Relaxed structures from a DFT study of interstitial C next to interstitial C in Si (Fd-3m)

They can include metastable forms, forms that only their symmetry keeps from distorting, and reference structures, such as a clean host or a free molecule. Many lattices were held, and may come from another functional. Learned potentials proposed many of the starting structures, and made any amorphous part.

A supercell with the defect (2 C and 216 Si atoms, charge -1, net moment 1 μB), relaxed in r2SCAN:
218
Lattice="16.3327 0 0 0 0 16.3327 0 -16.3327 0" pbc="T T T"
Si 6.118 -15.652 0.673
Si 0.681 -15.645 0.673
Si 11.581 -15.639 0.665
Si 3.395 -12.934 0.673
Si 8.833 -12.933 0.688
Si 14.28 -12.921 0.693
Si 0.677 -10.165 0.729
Si 6.122 -10.22 0.688
Si 11.56 -10.207 0.69
Si 3.409 -7.481 0.703
Si 8.845 -7.484 0.681
Si 14.283 -7.477 0.695
Si 0.682 -4.769 0.696
Si 6.132 -4.758 0.676
Si 11.57 -4.753 0.677
Si 3.403 -2.035 0.671
Si 8.858 -2.033 0.67
Si 14.304 -2.022 0.657
Si 4.759 -14.292 2.04
Si 10.209 -14.292 2.04
Si 15.651 -14.288 2.042
Si 2.038 -11.572 2.046
Si 10.202 -8.845 2.048
Si 2.043 -6.133 2.041
Si 7.486 -6.125 2.041
Si 12.925 -6.112 2.045
Si 4.77 -3.396 2.029
Si 10.21 -3.396 2.037
Si 15.654 -3.385 2.032
Si 2.042 -0.675 2.036
Si 7.493 -0.677 2.029
Si 12.941 -0.671 2.028
Si 7.477 -11.578 2.057
Si 12.916 -11.571 2.055
Si 4.762 -8.863 2.05
Si 15.639 -8.829 2.071
Si 3.404 -15.656 3.406
Si 8.845 -15.652 3.405
Si 14.296 -15.652 3.407
Si 0.681 -12.935 3.41
Si 6.114 -12.94 3.419
Si 11.562 -12.935 3.417
Si 3.402 -10.224 3.415
Si 8.844 -10.214 3.408
Si 14.285 -10.215 3.415
Si 0.679 -7.48 3.405
Si 6.129 -7.499 3.399
Si 11.569 -7.485 3.404
Si 3.415 -4.785 3.37
Si 8.852 -4.765 3.397
Si 14.292 -4.748 3.394
Si 0.684 -2.037 3.401
Si 6.138 -2.041 3.39
Si 11.578 -2.034 3.388
Si 4.772 -6.134 4.748
Si 15.645 -6.128 4.743
Si 2.048 -3.451 4.709
Si 2.042 -14.298 4.773
Si 7.471 -14.308 4.78
Si 12.938 -14.29 4.775
Si 4.749 -11.589 4.79
Si 10.196 -11.578 4.775
Si 15.651 -11.576 4.774
Si 7.484 -8.857 4.768
Si 12.922 -8.853 4.768
Si 2.041 -8.841 4.753
Si 10.209 -6.126 4.763
Si 7.495 -3.404 4.755
Si 12.933 -3.39 4.758
Si 4.773 -0.694 4.752
Si 10.221 -0.678 4.756
Si 15.663 -0.672 4.776
Si 3.428 -2.132 6.044
Si 11.578 -15.656 6.132
Si 8.833 -12.94 6.138
Si 0.675 -10.187 6.112
Si 6.12 -10.219 6.131
Si 11.565 -10.221 6.129
Si 3.409 -7.491 6.112
Si 8.853 -7.499 6.122
Si 14.283 -7.478 6.112
Si 0.688 -4.797 6.088
Si 6.143 -4.785 6.108
Si 11.573 -4.758 6.115
Si 8.86 -2.041 6.112
Si 14.299 -2.043 6.127
Si 0.708 -15.665 6.15
Si 6.099 -15.663 6.152
Si 3.385 -12.95 6.163
Si 14.312 -12.948 6.152
Si 15.652 -3.464 7.438
Si 2.078 -0.804 7.384
Si 4.708 -14.344 7.543
Si 10.211 -14.294 7.49
Si 15.696 -14.29 7.531
Si 7.462 -11.588 7.502
Si 12.934 -11.571 7.491
Si 2.035 -11.523 7.476
Si 10.203 -8.862 7.488
Si 4.769 -8.841 7.48
Si 15.642 -8.827 7.475
Si 2.049 -6.135 7.471
Si 7.503 -6.134 7.479
Si 12.919 -6.128 7.478
Si 4.788 -3.437 7.462
Si 10.219 -3.398 7.479
Si 7.499 -0.694 7.478
Si 12.954 -0.668 7.502
Si 3.449 -15.919 8.803
Si 8.844 -15.655 8.847
Si 0.581 -12.745 8.838
Si 3.399 -10.181 8.848
Si 8.839 -10.224 8.849
Si 14.234 -10.135 8.838
Si 0.676 -7.479 8.84
Si 6.138 -7.492 8.841
Si 11.548 -7.477 8.84
Si 3.422 -4.788 8.829
Si 8.88 -4.785 8.837
Si 14.283 -4.777 8.837
Si 0.699 -2.14 8.761
Si 6.207 -2.133 8.822
Si 11.578 -2.037 8.847
Si 14.333 -15.658 8.882
Si 6.088 -12.948 8.864
Si 11.579 -12.938 8.855
C 2.252 -15.436 10.002
Si 15.634 -0.848 10.124
Si 7.478 -14.295 10.208
Si 12.951 -14.282 10.229
Si 10.207 -11.573 10.211
Si 4.772 -11.521 10.211
Si 15.562 -11.444 10.22
Si 2.035 -8.829 10.212
Si 7.498 -8.843 10.208
Si 12.891 -8.806 10.212
Si 4.78 -6.137 10.202
Si 10.21 -6.132 10.208
Si 15.648 -6.124 10.206
Si 7.538 -3.452 10.204
Si 2.065 -3.438 10.188
Si 12.915 -3.425 10.204
Si 4.87 -0.803 10.173
Si 10.213 -0.676 10.206
Si 1.698 -13.829 10.552
Si 1.067 -16.126 11.185
Si 6.098 -15.66 11.542
Si 11.575 -15.646 11.568
Si 8.84 -12.933 11.569
Si 14.194 -12.801 11.582
Si 0.657 -10.156 11.59
Si 6.137 -10.187 11.572
Si 11.522 -10.164 11.57
Si 3.408 -7.481 11.571
Si 8.845 -7.48 11.569
Si 14.273 -7.468 11.573
Si 0.69 -4.774 11.562
Si 6.161 -4.798 11.564
Si 11.553 -4.767 11.569
Si 3.492 -2.139 11.552
Si 14.28 -2.09 11.565
Si 8.845 -2.035 11.565
Si 3.411 -12.742 11.668
C 0.482 -14.511 11.767
Si 4.719 -14.283 12.888
Si 10.207 -14.288 12.93
Si 7.477 -11.573 12.93
Si 4.773 -8.83 12.939
Si 10.178 -8.829 12.941
Si 15.63 -8.813 12.95
Si 2.045 -6.126 12.935
Si 7.505 -6.131 12.937
Si 12.915 -6.115 12.937
Si 4.812 -3.464 12.934
Si 10.213 -3.384 12.927
Si 15.656 -3.427 12.929
Si 7.471 -0.667 12.919
Si 12.963 -0.665 12.91
Si 15.605 -14.024 12.977
Si 12.855 -11.49 12.954
Si 2.028 -11.442 13.018
Si 2.13 -0.846 12.95
Si 14.347 -15.611 14.235
Si 3.368 -15.651 14.251
Si 8.841 -15.649 14.286
Si 6.097 -12.942 14.272
Si 11.555 -12.92 14.3
Si 8.835 -10.214 14.298
Si 14.269 -10.176 14.312
Si 3.408 -10.134 14.348
Si 0.674 -7.469 14.308
Si 6.136 -7.481 14.299
Si 11.553 -7.477 14.297
Si 3.413 -4.78 14.3
Si 14.286 -4.767 14.296
Si 8.852 -4.748 14.288
Si 0.688 -2.09 14.304
Si 6.12 -2.038 14.283
Si 11.59 -2.022 14.276
Si 0.667 -12.799 14.386
Si 2.02 -14.277 15.633
Si 7.474 -14.285 15.643
Si 12.954 -14.285 15.626
Si 7.488 -3.389 15.647
Si 12.933 -3.39 15.646
Si 4.747 -0.662 15.629
Si 10.219 -0.671 15.64
Si 15.672 -0.665 15.619
Si 4.757 -11.566 15.65
Si 10.195 -11.57 15.666
Si 15.626 -11.49 15.727
Si 7.482 -8.853 15.662
Si 2.034 -8.807 15.692
Si 12.912 -8.826 15.669
Si 4.771 -6.132 15.664
Si 10.201 -6.111 15.655
Si 15.645 -6.116 15.666
Si 2.047 -3.427 15.669

A supercell with the defect (2 C and 64 Si atoms, charge -1, net moment 1 μB), relaxed in r2SCAN:
66
Lattice="10.8884 0 0 0 0 10.8885 0 -10.8885 0" pbc="T T T"
Si 1.055 -5.228 0.305
Si 0.667 -10.177 0.694
Si 6.121 -10.192 0.679
Si 3.479 -7.571 0.668
Si 8.829 -7.505 0.686
Si 6.108 -4.761 0.661
Si 8.757 -1.939 0.7
Si 3.418 -1.882 0.769
C 0.474 -3.629 0.886
Si 7.505 -6.086 2.024
Si 4.73 -3.395 2.011
Si 4.802 -8.868 2.056
Si 10.192 -8.841 2.059
Si 2.132 -6.279 2.056
Si 10.163 -3.152 2.086
Si 2.031 -0.589 2.115
Si 7.421 -0.632 2.067
Si 3.42 -10.184 3.44
Si 8.826 -10.198 3.422
Si 0.678 -7.505 3.421
Si 6.145 -7.459 3.387
Si 3.373 -4.763 3.367
Si 8.891 -4.715 3.359
Si 6.099 -2.059 3.407
Si 0.661 -1.939 3.491
Si 4.767 -6.104 4.734
Si 10.226 -6.087 4.743
Si 2.023 -3.399 4.747
Si 2.044 -8.861 4.759
Si 7.481 -8.825 4.767
Si 7.496 -3.408 4.755
Si 4.751 -0.704 4.785
Si 10.182 -0.633 4.827
Si 0.681 -10.193 6.127
Si 6.132 -10.228 6.12
Si 3.431 -7.533 6.059
Si 8.862 -7.46 6.103
Si 0.702 -4.764 6.14
Si 6.116 -4.757 6.132
Si 3.386 -2.076 6.145
Si 8.845 -2.061 6.152
Si 10.195 -8.867 7.447
Si 2.066 -6.223 7.394
Si 4.787 -8.855 7.465
Si 7.513 -6.105 7.48
Si 4.722 -3.45 7.528
Si 10.24 -3.401 7.52
Si 2.046 -0.659 7.468
Si 7.468 -0.705 7.5
Si 3.42 -10.21 8.829
Si 8.811 -10.183 8.83
Si 0.695 -7.572 8.771
Si 6.192 -7.532 8.821
Si 3.451 -5.012 8.801
Si 0.59 -1.884 8.832
Si 8.882 -4.769 8.876
Si 6.108 -2.078 8.863
C 2.251 -4.535 9.999
Si 10.194 -6.282 10.118
Si 2.058 -8.872 10.194
Si 7.492 -8.861 10.208
Si 4.857 -6.224 10.186
Si 7.504 -3.402 10.226
Si 4.783 -0.659 10.201
Si 10.134 -0.59 10.219
Si 1.671 -2.937 10.579

A supercell with the defect (2 C and 64 Si atoms, charge -1, net moment 1 μB), relaxed in HSE06:
66
Lattice="10.8884 0 0 0 0 10.8885 0 -10.8885 0" pbc="T T T"
Si 1.071 -5.239 0.291
Si 0.668 -10.17 0.693
Si 6.122 -10.199 0.677
Si 3.481 -7.56 0.669
Si 8.825 -7.508 0.686
Si 6.104 -4.762 0.658
Si 8.76 -1.937 0.689
Si 3.412 -1.873 0.776
C 0.482 -3.632 0.881
Si 7.502 -6.085 2.022
Si 4.724 -3.397 2.008
Si 4.804 -8.866 2.053
Si 10.191 -8.839 2.06
Si 2.125 -6.277 2.063
Si 10.163 -3.15 2.086
Si 2.033 -0.577 2.115
Si 7.423 -0.641 2.069
Si 3.423 -10.179 3.441
Si 8.827 -10.201 3.422
Si 0.678 -7.509 3.426
Si 6.145 -7.459 3.387
Si 3.374 -4.766 3.372
Si 8.89 -4.717 3.359
Si 6.094 -2.065 3.407
Si 0.671 -1.935 3.488
Si 4.766 -6.107 4.737
Si 10.227 -6.087 4.746
Si 2.043 -8.865 4.761
Si 7.481 -8.825 4.767
Si 2.025 -3.397 4.752
Si 7.494 -3.409 4.757
Si 4.75 -0.704 4.785
Si 10.18 -0.64 4.826
Si 0.683 -10.198 6.128
Si 6.132 -10.23 6.119
Si 3.428 -7.539 6.059
Si 8.862 -7.461 6.103
Si 0.702 -4.763 6.143
Si 6.116 -4.762 6.133
Si 3.388 -2.075 6.15
Si 8.844 -2.065 6.156
Si 10.198 -8.865 7.447
Si 2.073 -6.219 7.391
Si 4.787 -8.857 7.464
Si 7.511 -6.11 7.481
Si 4.722 -3.457 7.528
Si 10.241 -3.401 7.525
Si 2.044 -0.659 7.472
Si 7.467 -0.704 7.501
Si 3.416 -10.206 8.832
Si 8.81 -10.18 8.829
Si 0.694 -7.559 8.77
Si 6.192 -7.54 8.823
Si 3.449 -5.013 8.802
Si 0.584 -1.878 8.84
Si 8.877 -4.771 8.875
Si 6.101 -2.076 8.861
C 2.257 -4.54 10
Si 10.187 -6.277 10.127
Si 2.057 -8.86 10.194
Si 7.491 -8.865 10.21
Si 4.859 -6.221 10.176
Si 7.498 -3.401 10.223
Si 4.778 -0.658 10.202
Si 10.135 -0.579 10.218
Si 1.692 -2.942 10.561

A supercell with the defect (2 C and 64 Si atoms, charge -1, net moment 1 μB), relaxed in PBEsol:
66
Lattice="10.8884 0 0 0 0 10.8885 0 -10.8885 0" pbc="T T T"
Si 1.057 -5.239 0.303
Si 0.667 -10.178 0.694
Si 6.12 -10.192 0.677
Si 3.477 -7.57 0.666
Si 8.823 -7.507 0.694
Si 6.107 -4.759 0.661
Si 8.756 -1.941 0.7
Si 3.427 -1.875 0.77
C 0.469 -3.634 0.891
Si 7.501 -6.084 2.026
Si 4.73 -3.395 2.01
Si 4.801 -8.868 2.056
Si 10.19 -8.846 2.061
Si 2.133 -6.286 2.064
Si 10.153 -3.155 2.096
Si 2.028 -0.591 2.114
Si 7.419 -0.632 2.068
Si 3.419 -10.184 3.439
Si 8.823 -10.2 3.424
Si 0.67 -7.507 3.426
Si 6.143 -7.459 3.388
Si 3.371 -4.762 3.367
Si 8.887 -4.716 3.363
Si 6.098 -2.062 3.408
Si 0.661 -1.941 3.492
Si 4.766 -6.1 4.733
Si 10.223 -6.086 4.747
Si 2.023 -3.401 4.746
Si 2.042 -8.861 4.759
Si 7.479 -8.825 4.768
Si 7.496 -3.408 4.756
Si 4.751 -0.703 4.783
Si 10.18 -0.632 4.829
Si 0.682 -10.192 6.128
Si 6.133 -10.228 6.119
Si 3.433 -7.532 6.057
Si 8.861 -7.461 6.104
Si 0.702 -4.763 6.141
Si 6.117 -4.757 6.131
Si 3.389 -2.078 6.141
Si 8.846 -2.064 6.154
Si 10.195 -8.867 7.447
Si 2.065 -6.221 7.395
Si 4.789 -8.853 7.463
Si 7.515 -6.102 7.48
Si 4.728 -3.448 7.523
Si 10.242 -3.402 7.521
Si 2.054 -0.657 7.462
Si 7.47 -0.704 7.499
Si 3.422 -10.206 8.827
Si 8.812 -10.183 8.83
Si 0.697 -7.57 8.772
Si 6.193 -7.532 8.819
Si 3.462 -5.008 8.791
Si 0.59 -1.878 8.824
Si 8.883 -4.768 8.877
Si 6.112 -2.08 8.861
C 2.256 -4.531 9.995
Si 10.186 -6.289 10.117
Si 2.057 -8.873 10.194
Si 7.493 -8.861 10.209
Si 4.857 -6.222 10.188
Si 7.506 -3.404 10.226
Si 4.788 -0.657 10.193
Si 10.135 -0.592 10.222
Si 1.668 -2.926 10.583

A supercell with the defect (2 C and 64 Si atoms, charge -1, net moment 1 μB), relaxed in RPBE:
66
Lattice="10.8884 0 0 0 0 10.8885 0 -10.8885 0" pbc="T T T"
Si 1.057 -5.239 0.304
Si 0.668 -10.178 0.693
Si 6.12 -10.192 0.677
Si 3.479 -7.571 0.666
Si 8.826 -7.506 0.691
Si 6.108 -4.76 0.661
Si 8.755 -1.94 0.701
Si 3.425 -1.877 0.77
C 0.468 -3.633 0.893
Si 7.502 -6.085 2.026
Si 4.731 -3.396 2.011
Si 4.802 -8.869 2.056
Si 10.191 -8.845 2.06
Si 2.134 -6.285 2.063
Si 10.15 -3.154 2.099
Si 2.029 -0.591 2.115
Si 7.418 -0.631 2.069
Si 3.42 -10.184 3.44
Si 8.824 -10.198 3.424
Si 0.672 -7.506 3.424
Si 6.144 -7.459 3.387
Si 3.372 -4.762 3.367
Si 8.885 -4.716 3.365
Si 6.098 -2.061 3.408
Si 0.66 -1.94 3.494
Si 4.767 -6.101 4.732
Si 10.223 -6.086 4.746
Si 2.023 -3.4 4.746
Si 2.042 -8.86 4.759
Si 7.479 -8.824 4.768
Si 7.495 -3.407 4.757
Si 4.751 -0.704 4.784
Si 10.179 -0.632 4.83
Si 0.683 -10.193 6.128
Si 6.133 -10.228 6.119
Si 3.434 -7.532 6.056
Si 8.862 -7.46 6.104
Si 0.702 -4.763 6.14
Si 6.118 -4.758 6.13
Si 3.389 -2.078 6.142
Si 8.846 -2.063 6.154
Si 10.194 -8.868 7.447
Si 2.066 -6.223 7.392
Si 4.788 -8.854 7.463
Si 7.515 -6.103 7.481
Si 4.728 -3.448 7.522
Si 10.241 -3.402 7.52
Si 2.052 -0.658 7.464
Si 7.469 -0.705 7.5
Si 3.421 -10.207 8.827
Si 8.811 -10.183 8.83
Si 0.696 -7.571 8.771
Si 6.194 -7.533 8.818
Si 3.463 -5.01 8.788
Si 0.59 -1.879 8.825
Si 8.882 -4.768 8.877
Si 6.111 -2.079 8.861
C 2.257 -4.531 9.993
Si 10.187 -6.287 10.117
Si 2.057 -8.872 10.193
Si 7.492 -8.86 10.209
Si 4.858 -6.223 10.187
Si 7.505 -3.403 10.227
Si 4.786 -0.658 10.195
Si 10.134 -0.592 10.221
Si 1.668 -2.925 10.583
